Relaxed crystal structures

NaPt2Al4 (R-3m), relaxed in PBEsol:
{"group": "R-3m", "cell": {"a": 4.281, "c": 23.248}, "sites": [["Na", "3a", 0, 0, 0], ["Pt", "6c", 0, 0, 0.2394], ["Al", "6c", 0, 0, 0.1317], ["Al", "6c", 0, 0, 0.4081]]}

KLiPt4Al8 (R-3m), relaxed in r2SCAN:
{"group": "R-3m", "cell": {"a": 4.246, "c": 49.381}, "sites": [["K", "3a", 0, 0, 0], ["Li", "3b", 0, 0, 0.5], ["Pt", "6c", 0, 0, 0.1332], ["Pt", "6c", 0, 0, 0.3963], ["Al", "6c", 0, 0, 0.0808], ["Al", "6c", 0, 0, 0.1873], ["Al", "6c", 0, 0, 0.2802], ["Al", "6c", 0, 0, 0.4464]]}

CsLiPt4Al8 (R-3m), relaxed in r2SCAN:
{"group": "R-3m", "cell": {"a": 4.254, "c": 51.59}, "sites": [["Cs", "3a", 0, 0, 0], ["Li", "3b", 0, 0, 0.5], ["Pt", "6c", 0, 0, 0.1347], ["Pt", "6c", 0, 0, 0.401], ["Al", "6c", 0, 0, 0.0844], ["Al", "6c", 0, 0, 0.1865], ["Al", "6c", 0, 0, 0.275], ["Al", "6c", 0, 0, 0.4489]]}

CsLi3Pt8Al16 (R-3m), relaxed in r2SCAN:
{"group": "R-3m", "cell": {"a": 4.258, "c": 92.182}, "sites": [["Cs", "3a", 0, 0, 0], ["Li", "3b", 0, 0, 0.5], ["Li", "6c", 0, 0, 0.2405], ["Pt", "6c", 0, 0, 0.2958], ["Pt", "6c", 0, 0, 0.0747], ["Pt", "6c", 0, 0, 0.4439], ["Pt", "6c", 0, 0, 0.1846], ["Al", "6c", 0, 0, 0.3659], ["Al", "6c", 0, 0, 0.0467], ["Al", "6c", 0, 0, 0.269], ["Al", "6c", 0, 0, 0.415], ["Al", "6c", 0, 0, 0.1038], ["Al", "6c", 0, 0, 0.212], ["Al", "6c", 0, 0, 0.4714], ["Al", "6c", 0, 0, 0.1556]]}

NaCoNiAl3Si (P4/nmm), relaxed in r2SCAN:
{"group": "P4/nmm", "origin": 2, "cell": {"a": 4.055, "c": 13.079}, "sites": [["Al", "2a", 0.75, 0.25, 0], ["Co", "2c", 0.25, 0.25, 0.1111], ["Ni", "2c", 0.25, 0.25, 0.8913], ["Al", "4f", 0.75, 0.25, 0.2191], ["Si", "2c", 0.25, 0.25, 0.3377], ["Na", "2c", 0.25, 0.25, 0.581]]}

KLi2Pt6Al12 (R-3m), relaxed in r2SCAN:
{"group": "R-3m", "cell": {"a": 4.244, "c": 143.616}, "sites": [["K", "6c", 0, 0, 0.1509], ["Li", "6c", 0, 0, 0.2859], ["Li", "6c", 0, 0, 0.4282], ["Pt", "6c", 0, 0, 0.3216], ["Pt", "6c", 0, 0, 0.0357], ["Pt", "6c", 0, 0, 0.3922], ["Pt", "6c", 0, 0, 0.2498], ["Pt", "6c", 0, 0, 0.1065], ["Pt", "6c", 0, 0, 0.4639], ["Al", "6c", 0, 0, 0.3393], ["Al", "6c", 0, 0, 0.0176], ["Al", "6c", 0, 0, 0.3042], ["Al", "6c", 0, 0, 0.3737], ["Al", "6c", 0, 0, 0.0543], ["Al", "6c", 0, 0, 0.2675], ["Al", "6c", 0, 0, 0.4098], ["Al", "6c", 0, 0, 0.0878], ["Al", "6c", 0, 0, 0.2313], ["Al", "6c", 0, 0, 0.4466], ["Al", "6c", 0, 0, 0.1244], ["Al", "6c", 0, 0, 0.1997]]}

KNaPt4Al8 (P3m1), relaxed in r2SCAN:
{"group": "P3m1", "cell": {"a": 4.236, "c": 19.286}, "sites": [["Al", "1b", "1/3", "2/3", 0.0447], ["Pt", "1c", "2/3", "1/3", 0.0857], ["Al", "1a", 0, 0, 0.1296], ["Al", "1c", "2/3", "1/3", 0.2168], ["Pt", "1a", 0, 0, 0.2614], ["Al", "1b", "1/3", "2/3", 0.2842], ["K", "1c", "2/3", "1/3", 0.4131], ["Na", "1b", "1/3", "2/3", 0.6132], ["Al", "1c", "2/3", "1/3", 0.7131], ["Pt", "1a", 0, 0, 0.7357], ["Al", "1b", "1/3", "2/3", 0.7816], ["Al", "1a", 0, 0, 0.8678], ["Pt", "1b", "1/3", "2/3", 0.9123], ["Al", "1c", "2/3", "1/3", 0.953]]}

NaPt2Al4 (P-3m1), relaxed in r2SCAN:
{"group": "P-3m1", "cell": {"a": 4.23, "c": 17.779}, "sites": [["Al", "2d", "1/3", "2/3", 0.0499], ["Pt", "2d", "2/3", "1/3", 0.0939], ["Al", "2c", 0, 0, 0.1424], ["Al", "2d", "2/3", "1/3", 0.2356], ["Pt", "2c", 0, 0, 0.2858], ["Al", "2d", "1/3", "2/3", 0.3109], ["Na", "2d", "2/3", "1/3", 0.417]]}

NaLiPt4Al8 (R-3m), relaxed in r2SCAN:
{"group": "R-3m", "cell": {"a": 4.236, "c": 93.727}, "sites": [["Na", "6c", 0, 0, 0.1815], ["Li", "6c", 0, 0, 0.4061], ["Pt", "6c", 0, 0, 0.3514], ["Pt", "6c", 0, 0, 0.0548], ["Pt", "6c", 0, 0, 0.2431], ["Pt", "6c", 0, 0, 0.4609], ["Al", "6c", 0, 0, 0.3241], ["Al", "6c", 0, 0, 0.027], ["Al", "6c", 0, 0, 0.378], ["Al", "6c", 0, 0, 0.2714], ["Al", "6c", 0, 0, 0.0834], ["Al", "6c", 0, 0, 0.4343], ["Al", "6c", 0, 0, 0.2158], ["Al", "6c", 0, 0, 0.1322]]}

NaLiPt4Al8 (P-3m1), relaxed in r2SCAN:
{"group": "P-3m1", "cell": {"a": 4.245, "c": 29.83}, "sites": [["Al", "2d", "1/3", "2/3", 0.029], ["Pt", "2d", "2/3", "1/3", 0.0566], ["Al", "2c", 0, 0, 0.0846], ["Al", "2d", "2/3", "1/3", 0.14], ["Pt", "2c", 0, 0, 0.1719], ["Al", "2d", "1/3", "2/3", 0.1938], ["Li", "2d", "2/3", "1/3", 0.2284], ["Al", "2c", 0, 0, 0.2618], ["Pt", "2d", "1/3", "2/3", 0.2827], ["Al", "2d", "2/3", "1/3", 0.3169], ["Al", "2d", "1/3", "2/3", 0.3685], ["Pt", "2d", "2/3", "1/3", 0.4011], ["Al", "2c", 0, 0, 0.4149], ["Na", "2d", "1/3", "2/3", 0.473]]}

NaLiPt4Al8 (R-3m), relaxed in r2SCAN:
{"group": "R-3m", "cell": {"a": 4.26, "c": 44.807}, "sites": [["Na", "3a", 0, 0, 0], ["Li", "3b", 0, 0, 0.5], ["Pt", "6c", 0, 0, 0.1297], ["Pt", "6c", 0, 0, 0.386], ["Al", "6c", 0, 0, 0.0725], ["Al", "6c", 0, 0, 0.1891], ["Al", "6c", 0, 0, 0.2906], ["Al", "6c", 0, 0, 0.4414]]}
